Relaxed structures: Pm-3m PaIr3(100) on Fm-3m Cu(100)

2 cells of PaIr3(100) on 5 of Cu(100), with [01-1] along [01-3]; the film is strained by −1.5% and −1.5% in the plane and +1.3% along its normal. The learned potential PET-MAD placed the film on the substrate, for up to three pairs of terminations. DFT then relaxed up to 6 Å on each side of the interface, with the rest of the substrate held and the rest of the film rigid, and the same atoms of each slab alone.

The interface (35 Cu, 18 Ir and 6 Pa atoms), relaxed in r2SCAN+rVV10:
59
Lattice="2.5239 5.0479 0 -5.0479 2.5239 0 0 0 38.4" pbc="T T F"
Cu -2.524 2.523 7.692
Cu 0 2.523 7.692
Cu -2.524 5.047 7.692
Cu 0 5.047 7.692
Cu -2.524 7.57 7.692
Cu -1.263 1.261 9.41
Cu -3.787 3.784 9.41
Cu -1.263 3.784 9.41
Cu 1.261 3.784 9.41
Cu -1.263 6.308 9.41
Cu 0.001 0.001 11.188
Cu -2.523 2.525 11.188
Cu 0.001 2.525 11.188
Cu -2.523 5.049 11.188
Cu 0.001 5.049 11.188
Cu -1.262 1.262 12.941
Cu -3.786 3.786 12.941
Cu -1.262 3.786 12.941
Cu 1.262 3.786 12.941
Cu -1.262 6.31 12.941
Cu -2.521 2.526 14.717
Cu -0.003 2.519 14.72
Cu -0.001 5.049 14.696
Cu -2.527 5.052 14.719
Cu -2.522 7.569 14.718
Cu -1.274 1.239 16.489
Cu -3.786 3.78 16.487
Cu -1.254 3.806 16.48
Cu 1.239 3.798 16.48
Cu -1.237 6.305 16.488
Cu -2.492 2.535 18.23
Cu -0.017 2.522 18.201
Cu -2.525 5.069 18.197
Cu -2.523 7.546 18.22
Cu -0.026 5.039 18.417
Ir -0.975 1.238 20.189
Ir 1.19 3.458 20.205
Ir -1.743 3.893 20.315
Ir -1.22 6.678 20.26
Pa -3.909 3.659 22.239
Pa -0.012 4.902 22.33
Ir -1.355 2.412 22.525
Ir -2.555 6.129 22.513
Ir -0.684 0.471 24.471
Ir -3.205 1.754 24.476
Ir 0.557 2.995 24.474
Ir -1.966 4.284 24.477
Ir -1.325 2.378 26.518
Pa -3.85 3.637 26.505
Pa -0.064 4.899 26.505
Ir -2.587 6.164 26.518
Ir -0.692 0.484 28.582
Ir -3.215 1.745 28.583
Ir 0.571 3.007 28.583
Ir -1.954 4.27 28.582
Ir -1.322 2.373 30.524
Ir -2.584 6.159 30.524
Pa -3.845 3.636 30.747
Pa -0.059 4.898 30.747

The strained slab of Pm-3m PaIr3(100) alone (18 Ir and 6 Pa atoms), relaxed in r2SCAN+rVV10:
24
Lattice="2.5239 5.0479 0 -5.0479 2.5239 0 0 0 24" pbc="T T F"
Ir -0.891 1.063 6.794
Ir 1.133 3.206 6.796
Ir -1.773 3.704 6.796
Ir -1.273 6.608 6.795
Pa -3.855 3.642 8.726
Pa -0.067 4.906 8.726
Ir -1.33 2.382 9.017
Ir -2.592 6.166 9.017
Ir -0.697 0.484 10.949
Ir -3.218 1.752 10.949
Ir 0.559 3.011 10.949
Ir -1.962 4.279 10.949
Ir -1.329 2.383 12.992
Pa -3.854 3.642 12.979
Pa -0.068 4.904 12.979
Ir -2.591 6.169 12.992
Ir -0.696 0.489 15.056
Ir -3.219 1.75 15.057
Ir 0.567 3.013 15.057
Ir -1.958 4.275 15.056
Ir -1.327 2.378 16.999
Ir -2.589 6.164 16.999
Pa -3.85 3.641 17.222
Pa -0.064 4.903 17.222

The interface (35 Cu, 18 Ir and 6 Pa atoms), relaxed in r2SCAN+rVV10:
59
Lattice="2.5239 5.0479 0 -5.0479 2.5239 0 0 0 38.4" pbc="T T F"
Cu -2.524 2.523 7.639
Cu 0 2.523 7.639
Cu -2.524 5.047 7.639
Cu 0 5.047 7.639
Cu -2.524 7.57 7.639
Cu -1.263 1.261 9.357
Cu -3.787 3.784 9.357
Cu -1.263 3.784 9.357
Cu 1.261 3.784 9.357
Cu -1.263 6.308 9.357
Cu 0.001 0.001 11.135
Cu -2.523 2.525 11.135
Cu 0.001 2.525 11.135
Cu -2.523 5.049 11.135
Cu 0.001 5.049 11.135
Cu -1.262 1.262 12.889
Cu -3.786 3.786 12.889
Cu -1.262 3.786 12.889
Cu 1.262 3.786 12.889
Cu -1.262 6.31 12.889
Cu 0 0 14.693
Cu -2.523 2.531 14.661
Cu -0.007 2.523 14.662
Cu -2.515 5.047 14.662
Cu 0.001 5.039 14.662
Cu -1.291 1.329 16.421
Cu -3.717 3.813 16.422
Cu 1.197 3.755 16.421
Cu -1.232 6.242 16.422
Cu -1.26 3.784 16.553
Cu 0 0 17.888
Cu 0.027 2.446 18.318
Cu -2.599 2.499 18.32
Cu -2.542 5.122 18.319
Cu 0.077 5.068 18.317
Pa -1.253 3.774 20.615
Ir -3.778 5.033 20.625
Ir 0.008 6.298 20.625
Pa -2.517 7.557 20.566
Ir -0.632 1.87 22.657
Ir -3.156 3.15 22.658
Ir 0.648 4.394 22.658
Ir -1.876 5.675 22.658
Pa -1.254 3.772 24.71
Ir -3.778 5.034 24.712
Ir 0.008 6.296 24.712
Pa -2.516 7.558 24.713
Ir -3.146 3.141 26.75
Ir 0.64 4.403 26.75
Ir -0.624 1.879 26.753
Ir -1.886 5.665 26.753
Ir -3.776 5.03 28.788
Ir 0.01 6.292 28.788
Pa -1.254 3.769 28.878
Pa -2.516 7.555 28.878
Ir -0.617 1.878 30.754
Ir -3.14 3.133 30.754
Ir 0.646 4.395 30.754
Ir -1.879 5.664 30.754

The strained slab of Pm-3m PaIr3(100) alone (18 Ir and 6 Pa atoms), relaxed in r2SCAN+rVV10:
24
Lattice="2.5239 5.0479 0 -5.0479 2.5239 0 0 0 24" pbc="T T F"
Pa -1.248 3.773 6.903
Pa -2.51 7.559 6.903
Ir -3.772 5.035 7.135
Ir 0.014 6.297 7.135
Ir -0.617 1.881 9.063
Ir -3.141 3.143 9.063
Ir 0.645 4.405 9.063
Ir -1.879 5.667 9.063
Pa -1.248 3.774 11.098
Ir -3.772 5.036 11.1
Ir 0.014 6.298 11.1
Pa -2.51 7.56 11.098
Ir -0.618 1.881 13.14
Ir -3.14 3.143 13.137
Ir 0.646 4.405 13.137
Ir -1.88 5.667 13.14
Ir -3.77 5.032 15.176
Ir 0.016 6.294 15.176
Pa -1.248 3.771 15.265
Pa -2.51 7.557 15.265
Ir -0.611 1.88 17.141
Ir -3.134 3.135 17.142
Ir 0.652 4.397 17.142
Ir -1.873 5.666 17.141

The interface (35 Cu, 18 Ir and 6 Pa atoms), relaxed in r2SCAN+rVV10:
59
Lattice="2.5239 5.0479 0 -5.0479 2.5239 0 0 0 38.4" pbc="T T F"
Cu -2.524 2.523 7.081
Cu 0 2.523 7.081
Cu -2.524 5.047 7.081
Cu 0 5.047 7.081
Cu -2.524 7.57 7.081
Cu -1.263 1.261 8.799
Cu -3.787 3.784 8.799
Cu -1.263 3.784 8.799
Cu 1.261 3.784 8.799
Cu -1.263 6.308 8.799
Cu 0.001 0.001 10.577
Cu -2.523 2.525 10.577
Cu 0.001 2.525 10.577
Cu -2.523 5.049 10.577
Cu 0.001 5.049 10.577
Cu -1.262 1.262 12.33
Cu -3.786 3.786 12.33
Cu -1.262 3.786 12.33
Cu 1.262 3.786 12.33
Cu -1.262 6.31 12.33
Cu 0.006 0.012 14.116
Cu -2.518 2.529 14.098
Cu 0 2.526 14.115
Cu -2.519 5.058 14.104
Cu 0.007 5.053 14.108
Cu -1.272 1.268 15.911
Cu -3.765 3.802 15.884
Cu -1.269 3.789 15.867
Cu 1.277 3.802 15.884
Cu -1.237 6.332 15.875
Cu -4.982 2.498 17.627
Cu -0.005 2.57 17.595
Cu -0.057 5.005 17.644
Cu -2.464 5.113 17.649
Cu -2.529 2.587 17.723
Ir -1.293 1.126 19.332
Ir -3.735 4.109 19.508
Pa 0.857 3.755 21.055
Pa -2.875 2.275 21.261
Ir -1.699 4.871 21.337
Ir -0.289 1.127 21.621
Ir -0.957 3.021 23.41
Ir -3.453 4.279 23.427
Ir 0.269 5.495 23.391
Ir -2.239 6.76 23.408
Ir -0.326 1.108 25.443
Pa -2.849 2.371 25.442
Pa 0.937 3.633 25.442
Ir -1.588 4.894 25.443
Ir -0.957 3.003 27.512
Ir -3.479 4.265 27.461
Ir 0.307 5.527 27.461
Ir -2.219 6.788 27.512
Ir -0.33 1.106 29.478
Ir -1.592 4.892 29.478
Pa -2.854 2.366 29.7
Pa 0.932 3.628 29.7
Ir -0.965 3.001 31.347
Ir -2.228 6.787 31.347

The strained slab of Pm-3m PaIr3(100) alone (18 Ir and 6 Pa atoms), relaxed in r2SCAN+rVV10:
24
Lattice="2.5239 5.0479 0 -5.0479 2.5239 0 0 0 25.6" pbc="T T F"
Ir -3.437 4.332 6.93
Ir 0.349 5.594 6.93
Pa -2.807 2.439 8.584
Pa 0.979 3.701 8.584
Ir -0.282 1.177 8.78
Ir -1.544 4.963 8.78
Ir -0.913 3.071 10.78
Ir -3.437 4.332 10.767
Ir 0.349 5.595 10.767
Ir -2.175 6.856 10.78
Ir -0.282 1.177 12.801
Pa -2.806 2.44 12.801
Pa 0.98 3.702 12.801
Ir -1.544 4.963 12.801
Ir -3.436 4.334 14.819
Ir 0.35 5.596 14.819
Ir -0.913 3.072 14.87
Ir -2.175 6.858 14.87
Ir -0.286 1.175 16.836
Ir -1.548 4.961 16.836
Pa -2.81 2.435 17.058
Pa 0.976 3.697 17.058
Ir -0.922 3.07 18.706
Ir -2.184 6.856 18.706
